Relaxed structures from a DFT study of interstitial H near the interface of amorphous HfO2 on amorphous InGa3Zn2O8

They can include metastable forms and reference structures, such as a clean host or a free molecule. Learned potentials proposed many of the starting structures, and made any amorphous part.

A periodic cell (Ga30HHf40In10O160Zn20, charge +1), relaxed in r2SCAN:
261
Lattice="11 0 0 0 11 0 0 0 25.96" pbc="T T T"
O 6.301 8.389 0.004
Ga 0.865 4.851 0.2
O 0.633 1.335 0.371
Ga 1.813 9.359 0.55
O 4.513 5.744 0.727
O 4.274 10.988 0.657
O 0.552 8.039 0.808
O 3.451 8.46 0.91
Zn 4.763 1.887 0.993
O 10.268 5.833 0.95
In 9.735 2.438 1.093
O 7.688 9.966 1.33
Zn 7.277 0.856 1.727
O 1.829 5.504 1.688
O 7.176 5.867 1.712
Zn 7.076 7.972 1.794
In 9.778 9.819 1.836
O 1.026 10.362 1.933
Ga 1.397 1.29 2.131
O 6.217 2.614 2.138
Zn 5.714 4.572 2.091
Ga 4.494 9.772 2.095
O 3.151 2.022 2.181
Ga 0.503 6.773 2.273
O 9.037 7.784 2.329
O 0.583 3.029 2.383
O 9.333 0.863 2.474
O 8.884 3.718 2.546
Ga 8.892 5.602 2.528
In 3.462 6.764 2.464
Zn 2.63 3.836 2.704
O 5.223 8.073 2.861
O 5.76 0.052 2.989
O 1.702 7.854 3.161
O 4.24 4.896 3.375
O 3.332 10.162 3.476
Zn 7.553 2.856 3.628
O 10.584 5.792 3.562
Zn 4.046 1.004 3.707
Ga 1.494 9.66 3.735
Ga 0.165 4.065 3.891
O 10.302 9.637 3.99
O 1.165 0.749 4.066
O 8.165 6.042 4.285
In 10.077 0.793 4.509
In 9.059 7.939 4.489
Ga 6.737 10.633 4.471
O 1.898 4.264 4.568
Ga 5.444 7.864 4.715
O 7.097 8.868 4.686
O 8.01 0.958 4.94
O 3.465 6.89 4.873
O 10.225 2.96 5.025
O 6.597 3.542 5.098
Ga 3.469 5.04 5.167
O 3.679 1.956 5.274
Ga 7.208 5.175 5.546
O 1.618 9.321 5.6
O 5.882 6.415 5.72
O 5.866 0.21 5.989
In 1.904 1.217 6.021
Ga 2.752 8.017 6.121
Zn 5.059 2.884 6.171
O 4.57 8.669 6.352
O 9.726 7.888 6.458
O 10.805 0.314 6.56
Zn 0.003 9.307 6.678
Ga 7.443 1.084 6.769
Ga 10.437 3.381 6.796
O 4.076 4.514 6.847
Ga 4.739 10.353 7.127
O 1.054 2.644 7.299
O 10.519 5.13 7.283
O 7.92 5.174 7.275
O 3.034 -0.001 7.406
Zn 5.647 7.204 7.42
O 6.299 2.3 7.575
O 9.082 2.295 7.565
Ga 9.107 6.597 7.614
O 2.035 7.416 7.707
O 8.3 10.732 7.793
Ga 9.914 0.612 8.208
Zn 0.925 5.864 8.245
O 7.393 7.621 8.244
O 5.763 10.373 8.643
In 7.684 3.58 8.662
O 0.387 9.802 8.661
Ga 4.199 4.639 8.779
O 4.544 6.625 8.9
Ga 7.443 9.393 8.87
Ga 2.191 10.315 8.901
Zn 1.755 2.637 9.01
Zn 5.444 1.511 9.18
O 3.757 2.845 9.153
O 10.191 6.881 9.203
Ga 2.842 7.37 9.446
O 6.008 4.585 9.619
O 2.353 5.446 9.582
O 3.451 9.155 9.592
O 1.94 0.763 9.964
O 9.896 0.984 10.041
Ga 10.715 8.666 10.004
O 7.174 2.002 10.062
O 8.945 9.295 10.145
In 6.317 6.617 10.2
O 8.854 4.136 10.443
O 6.427 8.803 10.506
O 1.327 7.818 10.602
O 1.09 3.131 10.74
Ga 9.548 5.851 10.662
Ga 4.871 9.874 10.671
O 4.832 0.7 10.807
Ga 8.295 0.897 11.015
Zn 0.482 0.435 11.132
In 3.289 1.983 11.208
O 8.14 6.818 11.212
Ga 1.812 4.788 11.374
Zn 7.151 3.427 11.497
O 3.504 4.016 11.676
O 10.975 5.338 11.681
Ga 7.959 8.755 11.707
O 5.083 6.671 11.897
O 0.096 9.6 11.871
In 10.224 3.136 11.99
O 7.709 10.635 12.221
O 4.532 9.378 12.403
O 8.28 2.079 12.503
Ga 4.684 5.053 12.525
Ga 1.135 8.04 12.493
O 10.911 1.278 12.794
O 2.114 6.324 12.829
O 2.719 0.933 12.913
O 6.176 4.07 12.949
Zn 5.691 8.06 13.207
O 1.259 3.701 13.323
O 10.595 7.414 13.433
O 7.605 8.203 13.416
Zn 10.35 10.421 13.448
Zn 3.412 10.233 13.587
O 9.674 4.218 13.769
Hf 0.259 5.513 13.855
Hf 7.38 0.754 14.068
Hf 1.466 1.916 14.107
O 2.088 8.619 14.067
H 7.667 5.175 14.251
O 4.267 5.178 14.388
Zn 8.996 7.532 14.594
O 5.599 1.936 14.709
Hf 3.17 6.909 14.706
O 8.91 10.62 14.724
Hf 5.677 3.901 15.006
O 4.932 7.879 14.99
O 0.547 10.915 15.09
O 7.46 4.919 15.165
O 8.37 2.064 15.33
O 6.122 10.572 15.277
O 1.676 5.646 15.371
O 2.899 2.34 15.543
O 3.289 10.505 15.5
O 0.1 2.385 15.622
O 10.126 5.876 15.619
Hf 9.357 3.904 15.809
Hf 9.879 0.826 16.092
Hf 1.559 9.479 16.14
Hf 4.588 0.857 16.178
O 7.949 7.797 16.211
Hf 6.168 8.835 16.425
O 2.662 7.671 16.601
O 10.955 8.129 16.675
O 5.595 4.047 16.997
Hf 0.704 6.244 17.072
Hf 1.823 3.022 17.177
O 0.025 4.141 17.15
O 8.429 4.397 17.544
O 10.092 10.408 17.518
O 5.979 1.243 17.613
O 5.463 7.235 17.611
Hf 9.131 8.513 17.78
O 4.893 9.805 17.808
O 3.528 1.939 17.919
O 9.496 1.912 17.851
Hf 6.845 5.706 17.919
O 7.47 9.698 17.902
O 2.163 10.098 17.883
O 2.24 4.847 18.029
Hf 3.65 8.137 18.437
O 1.038 1.719 18.472
Hf 5.302 2.876 18.79
O 8.216 6.914 18.765
Hf 10.009 3.716 18.916
O 10.736 5.822 18.9
O 1.642 7.556 18.986
Hf 10.095 0.489 19.238
Hf 6.438 10.985 19.23
Hf 2.691 0.515 19.324
O 6.048 4.837 19.455
O 10.138 8.467 19.563
O 3.815 6.519 19.709
O 6.93 2.146 19.795
Hf 1.781 5.662 19.918
O 4.652 0.949 19.984
O 3.272 9.468 20.084
O 8.387 10.846 20.112
O 8.763 4.585 20.196
O 0.778 10.823 20.175
O 0.707 3.919 20.265
O 4.229 3.457 20.437
O 9.852 2.144 20.454
Hf 9.471 6.534 20.472
Hf 0.955 8.807 20.538
O 6.158 9.772 20.927
O 2.361 1.661 21.097
Hf 4.72 5.349 21.211
Hf 7.613 3.282 21.323
O 0.415 6.816 21.277
O 8.078 7.72 21.349
Hf 0.554 2.334 21.541
O 2.636 5.576 21.749
Hf 8.12 9.664 21.821
Hf 4.379 9.064 21.869
O 10.29 9.502 21.941
Hf 4.212 2.031 22.005
O 6.627 4.916 22.001
O 5.307 7.201 22.027
O 2.299 8.445 22.14
O 9.139 5.691 22.436
O 6.23 2.152 22.501
O 4.219 10.981 22.511
O 4.238 3.988 22.91
O 8.703 2.832 22.957
Hf 7.242 6.693 22.952
O 0.473 3.512 23.123
Hf 1.633 6.771 23.087
O 0.435 0.957 23.216
O 7.219 8.725 23.501
O 8.685 10.782 23.501
Hf 10.68 10.171 23.761
Hf 9.638 4.414 23.905
O 3.162 1.726 24.009
O 0.319 8.209 23.959
O 4.286 8.938 24.012
Hf 7.1 2.202 24.42
O 3.114 6.373 24.397
O 0.317 5.8 24.52
O 5.803 5.975 24.468
Hf 3.918 10.874 24.556
O 6.063 0.316 24.68
Hf 1.266 2.197 24.665
O 8.504 6.526 24.708
Hf 4.143 4.492 24.805
O 1.909 10.292 24.941
O 8.023 3.922 25.09
Hf 7.499 9.976 25.163
O 5.415 3.001 25.404
Hf 10.193 7.368 25.403
Hf 4.641 7.469 25.361
O 10.672 3.499 25.526
O 2.329 3.832 25.476
O 9.606 9.418 25.518
Zn 7.196 5.489 25.817
O 8.202 1.266 25.886

A periodic cell (Ga30HHf40In10O160Zn20, charge -1), relaxed in r2SCAN:
261
Lattice="11 0 0 0 11 0 0 0 25.96" pbc="T T T"
O 6.29 8.366 0.015
Ga 0.867 4.833 0.184
O 0.646 1.325 0.385
Ga 1.818 9.343 0.553
O 4.528 5.728 0.721
O 4.29 10.977 0.658
O 0.543 8.033 0.806
O 10.273 5.816 0.949
O 3.456 8.441 0.898
Zn 4.776 1.877 0.988
In 9.754 2.415 1.103
O 7.698 9.947 1.326
Zn 7.287 0.839 1.716
O 1.842 5.488 1.664
O 7.196 5.85 1.715
Zn 7.096 7.954 1.797
In 9.795 9.802 1.838
O 1.045 10.345 1.939
Ga 1.416 1.271 2.145
O 6.23 2.604 2.133
Zn 5.731 4.559 2.09
Ga 4.517 9.756 2.08
O 3.171 2.012 2.184
Ga 0.521 6.755 2.26
O 9.056 7.773 2.332
O 0.6 3.008 2.4
O 9.351 0.842 2.482
O 8.899 3.698 2.548
Ga 8.918 5.582 2.53
In 3.476 6.753 2.454
Zn 2.649 3.829 2.699
O 5.238 8.064 2.842
O 5.784 0.04 2.99
O 1.724 7.834 3.141
O 4.257 4.906 3.364
O 3.351 10.136 3.456
Zn 7.577 2.82 3.624
O 10.619 5.77 3.551
Zn 4.051 0.972 3.709
Ga 1.519 9.629 3.75
Ga 0.205 4.052 3.911
O 10.337 9.623 3.983
O 1.199 0.729 4.074
O 8.224 6.028 4.287
In 10.119 0.785 4.524
In 9.096 7.934 4.5
Ga 6.775 10.636 4.473
O 1.941 4.263 4.556
Ga 5.447 7.876 4.695
O 7.127 8.864 4.662
O 8.053 0.964 4.936
O 3.464 6.901 4.913
O 10.279 2.961 5.063
O 6.617 3.532 5.074
Ga 3.506 5.053 5.168
O 3.694 1.876 5.298
Ga 7.246 5.156 5.528
O 5.902 6.386 5.63
O 1.673 9.301 5.61
O 5.912 0.234 5.979
In 1.926 1.145 6.071
Zn 5.09 2.831 6.152
Ga 2.811 8.013 6.227
O 4.638 8.695 6.313
O 9.803 7.878 6.451
O 10.85 0.295 6.56
Zn 0.087 9.283 6.738
Ga 7.497 1.098 6.783
Ga 10.509 3.401 6.84
O 4.094 4.429 6.8
Ga 4.792 10.363 7.126
O 1.094 2.595 7.349
O 7.956 5.196 7.257
O 10.586 5.154 7.324
Zn 5.798 7.215 7.33
O 3.073 10.941 7.453
O 6.35 2.318 7.568
O 9.136 2.315 7.583
Ga 9.156 6.613 7.629
O 2.095 7.531 7.835
O 8.374 10.75 7.778
Ga 9.982 0.626 8.23
O 7.473 7.677 8.192
Zn 0.977 5.991 8.282
O 4.594 6.572 8.624
O 5.847 10.431 8.607
In 7.716 3.611 8.673
Ga 4.243 4.646 8.725
O 0.425 9.842 8.699
Ga 7.488 9.427 8.858
Ga 2.267 10.248 8.982
Zn 1.835 2.613 9.054
Zn 5.494 1.489 9.191
O 3.834 2.848 9.184
O 10.211 6.911 9.232
O 2.373 5.381 9.545
O 6.047 4.614 9.626
Ga 3.064 7.264 9.717
O 3.549 9.136 9.687
O 2.034 0.739 10.017
Ga 10.761 8.691 10.042
O 9.939 1.011 10.062
O 7.2 2.038 10.061
O 8.97 9.325 10.139
In 6.208 6.67 10.189
O 8.873 4.156 10.454
O 6.439 8.821 10.489
O 1.366 7.826 10.639
Ga 9.536 5.877 10.688
O 4.901 0.691 10.849
O 1.116 3.101 10.773
Ga 4.897 9.866 10.8
Ga 8.322 0.948 11.016
O 4.278 6.687 11.14
Zn 0.54 0.484 11.165
O 8.089 6.843 11.157
In 3.397 2.023 11.265
Ga 1.839 4.778 11.348
Zn 7.144 3.493 11.509
O 10.993 5.335 11.676
Ga 7.974 8.79 11.681
O 3.494 4.042 11.801
O 0.101 9.629 11.861
In 10.252 3.151 12.024
O 7.704 10.693 12.201
Ga 4.671 5.338 12.406
O 8.303 2.135 12.502
Ga 1.144 8.061 12.512
O 4.676 9.344 12.532
H 5.981 6.512 12.716
O 10.954 1.295 12.844
O 6.057 4.123 12.871
O 2.074 6.352 12.892
O 2.825 0.916 12.95
O 1.219 3.7 13.381
O 10.6 7.43 13.417
Zn 5.824 8.013 13.355
O 7.731 8.351 13.424
Zn 10.322 10.402 13.451
Zn 3.513 10.212 13.683
O 9.658 4.251 13.779
Hf 0.254 5.531 13.862
Hf 7.404 0.823 14.063
Hf 1.557 1.923 14.109
O 2.112 8.675 14.081
O 4.25 5.334 14.317
Zn 8.97 7.492 14.59
O 5.724 2.044 14.661
Hf 3.141 6.961 14.738
O 8.896 10.697 14.747
Hf 5.652 4.053 14.93
O 4.876 8.017 15.049
O 0.483 10.776 15.046
O 8.476 2.158 15.322
O 6.103 10.648 15.293
O 1.64 5.684 15.39
O 3.045 2.511 15.485
O 7.257 5.077 15.521
O 10.043 5.983 15.612
O 3.271 10.646 15.567
O 0.444 2.141 15.803
Hf 9.06 4.13 15.754
Hf 9.922 0.861 16.108
Hf 4.598 1.052 16.095
O 7.898 7.889 16.189
Hf 1.542 9.492 16.159
Hf 6.134 8.91 16.469
O 2.649 7.697 16.633
O 10.952 8.136 16.706
O 5.377 3.938 16.967
O 10.923 4.126 17.021
Hf 1.817 3.018 17.146
Hf 0.644 6.229 17.072
O 10.095 10.404 17.516
O 5.925 1.222 17.618
O 5.432 7.211 17.574
O 8.4 4.302 17.68
Hf 6.805 5.657 17.75
Hf 9.104 8.511 17.754
O 9.482 1.844 17.892
O 3.472 1.899 17.891
O 7.479 9.737 17.93
O 2.118 10.12 17.912
O 2.146 4.852 18.023
O 4.923 9.729 17.988
Hf 3.646 8.106 18.45
O 1.022 1.827 18.588
O 8.202 6.857 18.678
Hf 5.259 2.878 18.767
Hf 10.018 3.662 18.863
O 10.717 5.779 18.893
O 1.615 7.54 19.007
Hf 6.373 10.963 19.239
Hf 10.031 0.437 19.266
Hf 2.639 0.529 19.32
O 6.01 4.817 19.361
O 10.1 8.453 19.556
O 3.796 6.487 19.692
O 6.889 2.123 19.79
Hf 1.744 5.643 19.923
O 4.599 0.944 20.001
O 3.214 9.441 20.114
O 8.806 4.533 20.225
O 0.738 10.813 20.19
O 8.33 10.833 20.155
O 0.677 3.929 20.328
O 4.173 3.45 20.416
Hf 9.43 6.498 20.428
O 9.806 2.11 20.471
Hf 0.936 8.789 20.529
O 6.119 9.75 20.953
O 2.338 1.63 21.145
Hf 4.725 5.326 21.154
Hf 7.632 3.234 21.287
O 0.378 6.798 21.274
O 8.035 7.684 21.318
Hf 0.526 2.314 21.523
O 2.633 5.578 21.744
Hf 8.081 9.624 21.82
O 6.628 4.889 21.941
Hf 4.345 9.043 21.865
O 10.248 9.474 21.94
Hf 4.202 2.011 21.982
O 5.282 7.175 22.017
O 2.261 8.433 22.163
O 6.223 2.128 22.501
O 9.116 5.684 22.45
O 4.204 10.962 22.518
O 4.238 3.968 22.89
Hf 7.225 6.654 22.933
O 8.698 2.798 22.96
O 0.458 3.477 23.131
Hf 1.616 6.749 23.074
O 0.41 0.929 23.23
O 7.204 8.683 23.506
O 8.653 10.756 23.503
Hf 10.647 10.147 23.747
Hf 9.635 4.385 23.888
O 3.161 1.711 24.022
O 0.301 8.192 23.961
O 4.278 8.919 24.013
Hf 7.104 2.181 24.404
O 3.099 6.351 24.399
O 0.304 5.78 24.514
O 5.795 5.946 24.453
Hf 3.917 10.859 24.554
O 6.067 0.293 24.685
Hf 1.261 2.168 24.659
O 8.484 6.535 24.719
Hf 4.139 4.466 24.776
O 1.92 10.28 24.951
O 8.008 3.918 25.065
Hf 7.489 9.94 25.16
Hf 4.634 7.442 25.347
O 5.414 2.984 25.393
Hf 10.182 7.348 25.401
O 10.665 3.482 25.529
O 2.325 3.814 25.461
O 9.596 9.402 25.516
Zn 7.19 5.479 25.814
O 8.209 1.266 25.892

A periodic cell (Ga30HHf40In10O160Zn20, charge -1), relaxed in r2SCAN:
261
Lattice="11 0 0 0 11 0 0 0 25.96" pbc="T T T"
O 6.318 8.368 0.019
Ga 0.881 4.828 0.213
O 0.637 1.312 0.366
Ga 1.837 9.326 0.563
O 4.525 5.73 0.743
O 4.303 10.979 0.665
O 0.611 7.978 0.786
O 3.484 8.45 0.927
Zn 4.773 1.882 0.996
O 10.281 5.807 0.957
In 9.718 2.447 1.088
O 7.693 9.958 1.343
Zn 7.281 0.855 1.732
O 1.849 5.501 1.693
O 7.19 5.868 1.704
Zn 7.094 7.967 1.812
In 9.789 9.837 1.831
O 1.034 10.347 1.919
Ga 1.399 1.298 2.12
O 6.224 2.618 2.143
Zn 5.727 4.574 2.104
Ga 4.526 9.774 2.109
O 3.158 2.028 2.172
Ga 0.515 6.763 2.278
O 9.076 7.792 2.309
O 0.578 3.042 2.36
O 9.341 0.874 2.468
Ga 8.894 5.599 2.537
In 3.478 6.782 2.485
O 8.877 3.717 2.56
Zn 2.647 3.842 2.69
O 5.253 8.083 2.888
O 5.772 0.066 3.002
O 1.7 7.862 3.166
O 4.248 4.915 3.375
O 3.338 10.178 3.457
O 10.581 5.794 3.563
Zn 4.043 1.015 3.72
Zn 7.552 2.847 3.655
Ga 1.498 9.678 3.725
Ga 0.169 4.067 3.884
O 1.182 0.782 4.04
O 10.323 9.669 3.968
O 8.137 6.091 4.258
In 10.094 0.821 4.508
O 1.904 4.276 4.532
In 9.087 7.964 4.469
Ga 6.752 10.667 4.491
O 7.134 8.905 4.68
Ga 5.489 7.889 4.754
O 8.018 1.016 4.916
O 3.485 6.928 4.867
O 10.24 2.976 5.03
O 6.571 3.595 5.079
Ga 3.453 5.076 5.146
O 3.69 1.991 5.274
Ga 7.228 5.206 5.556
O 1.66 9.385 5.581
O 5.903 6.445 5.773
O 5.891 0.259 5.998
In 1.905 1.265 6.025
Ga 2.797 8.084 6.112
Zn 5.062 2.931 6.202
O 4.604 8.72 6.343
O 9.808 7.936 6.396
O 10.834 0.355 6.529
Zn 0.057 9.354 6.68
Ga 7.493 1.149 6.774
Ga 10.427 3.446 6.807
O 4.019 4.554 6.81
O 10.617 5.219 7.141
Ga 4.765 10.398 7.143
O 8.06 5.168 7.206
O 1.032 2.666 7.322
O 3.058 0.062 7.409
Zn 5.699 7.194 7.505
O 6.338 2.346 7.577
O 9.095 2.317 7.551
Ga 9.155 6.656 7.554
O 2.038 7.534 7.685
O 8.345 10.78 7.761
O 7.489 7.682 8.122
Ga 9.959 0.646 8.22
Zn 0.946 5.95 8.195
O 5.817 10.398 8.633
In 7.734 3.648 8.721
Ga 4.172 4.745 8.723
O 0.382 9.932 8.655
Ga 7.471 9.408 8.815
Ga 2.205 10.433 8.925
Zn 1.743 2.744 9.027
O 4.523 6.746 8.957
O 3.755 2.938 9.111
O 10.272 6.99 9.109
Zn 5.475 1.622 9.173
O 6.006 4.752 9.222
Ga 2.834 7.473 9.43
O 2.329 5.539 9.536
O 3.45 9.255 9.58
O 1.933 0.863 9.995
Ga 10.703 8.756 9.98
O 9.901 1.076 10.067
O 9.248 4.155 10.121
O 8.94 9.435 10.093
O 7.14 2.165 10.163
In 6.355 6.523 10.321
Ga 9.631 5.892 10.546
O 6.414 8.764 10.456
O 1.328 7.93 10.584
Ga 4.909 9.917 10.636
O 4.805 0.745 10.713
O 1.174 3.225 10.787
Ga 8.267 0.971 10.993
O 8.286 6.968 11.052
Zn 0.495 0.53 11.186
In 3.358 2.129 11.171
Ga 1.856 4.94 11.375
O 3.557 4.18 11.584
H 7.085 4.981 11.588
Ga 7.948 8.838 11.63
O 10.995 5.435 11.676
Zn 7.113 3.442 11.83
O 0.054 9.675 11.836
In 10.278 3.187 11.92
O 5.13 6.634 11.999
O 7.611 10.714 12.169
O 4.538 9.452 12.379
O 8.364 2.1 12.523
Ga 1.125 8.123 12.48
Ga 4.819 4.976 12.611
O 2.079 6.418 12.782
O 2.902 1.112 12.923
O 0.059 1.372 12.905
O 5.715 3.486 13.206
Zn 5.684 8.12 13.188
O 1.269 3.837 13.344
O 7.597 8.256 13.319
Zn 10.326 10.476 13.435
O 10.608 7.503 13.454
Zn 3.417 10.322 13.572
O 9.608 4.251 13.687
Hf 0.17 5.564 13.83
O 2.131 8.703 14.02
Hf 7.369 0.83 14.085
Hf 1.698 2.116 14.108
O 4.211 5.283 14.37
Zn 8.983 7.659 14.494
Hf 3.137 6.947 14.64
O 8.834 10.693 14.698
O 4.912 7.903 14.957
O 5.714 1.774 15.057
O 0.28 10.507 15.118
Hf 5.158 3.715 15.229
O 8.521 2.127 15.307
O 1.595 5.752 15.297
O 6.177 10.396 15.259
O 3.071 10.79 15.437
O 3.125 2.9 15.486
Hf 8.806 4.159 15.615
O 6.957 4.861 15.578
O 9.992 5.882 15.597
O 0.666 1.901 15.833
Hf 9.947 0.812 16.086
O 8.032 7.846 16.141
Hf 1.545 9.416 16.144
Hf 4.748 0.481 16.336
Hf 6.196 8.664 16.383
O 2.7 7.668 16.575
O 10.961 8.044 16.78
O 0 4 16.984
Hf 0.598 6.106 17.014
Hf 1.881 2.949 17.195
O 5.281 3.924 17.247
O 4.776 9.703 17.539
O 9.956 10.358 17.537
O 8.435 4.266 17.623
O 5.472 7.119 17.6
O 6.061 1.11 17.762
Hf 6.763 5.488 17.843
Hf 9.1 8.437 17.807
O 3.521 1.723 17.867
O 9.556 1.806 17.875
O 2.112 10.066 17.904
O 2.166 4.823 17.987
O 7.364 9.534 18.04
Hf 3.654 8.039 18.403
O 1.061 1.727 18.651
O 8.191 6.765 18.696
Hf 10.057 3.614 18.809
Hf 5.28 2.724 18.891
O 10.744 5.729 18.877
O 1.683 7.517 19.044
Hf 10.17 0.427 19.245
Hf 2.693 0.435 19.348
Hf 6.568 10.946 19.368
O 6.135 4.65 19.535
O 3.848 6.375 19.649
O 10.113 8.364 19.593
O 6.98 2.037 19.888
Hf 1.79 5.606 19.898
O 4.667 0.887 20.039
O 3.44 9.387 20.036
O 8.85 4.466 20.196
O 0.82 10.7 20.202
O 8.475 10.772 20.175
O 0.739 3.89 20.289
Hf 9.444 6.426 20.422
O 9.88 2.064 20.468
O 4.155 3.393 20.46
Hf 0.915 8.704 20.552
O 6.221 9.747 21.033
O 2.368 1.56 21.157
Hf 4.735 5.281 21.192
Hf 7.643 3.271 21.315
O 0.394 6.726 21.289
O 8.088 7.647 21.346
Hf 0.575 2.315 21.517
O 2.662 5.557 21.74
Hf 4.407 9.014 21.864
Hf 8.185 9.583 21.868
Hf 4.206 1.976 22.038
O 6.622 4.87 22.043
O 5.317 7.152 22.009
O 10.319 9.43 21.983
O 2.314 8.396 22.116
O 9.117 5.614 22.424
O 6.219 2.124 22.528
O 4.218 10.927 22.534
O 4.23 3.951 22.924
Hf 7.258 6.636 22.948
O 8.693 2.797 22.983
O 0.471 3.475 23.13
Hf 1.651 6.724 23.077
O 0.45 0.922 23.235
O 7.278 8.66 23.541
O 8.726 10.733 23.533
Hf 10.724 10.137 23.788
Hf 9.646 4.38 23.911
O 3.177 1.685 24.041
O 0.353 8.171 23.977
O 4.303 8.891 24.024
Hf 7.104 2.174 24.415
O 3.13 6.343 24.404
O 0.334 5.764 24.521
O 5.821 5.945 24.484
Hf 3.934 10.827 24.566
O 6.082 0.274 24.677
Hf 1.272 2.175 24.66
O 8.543 6.457 24.702
Hf 4.152 4.469 24.806
O 1.925 10.249 24.95
O 8.051 3.871 25.134
Hf 7.522 9.953 25.178
O 5.428 2.981 25.407
Hf 10.216 7.333 25.411
Hf 4.664 7.435 25.377
O 10.69 3.478 25.534
O 2.344 3.808 25.488
O 9.64 9.387 25.55
Zn 7.219 5.451 25.82
O 8.207 1.228 25.89
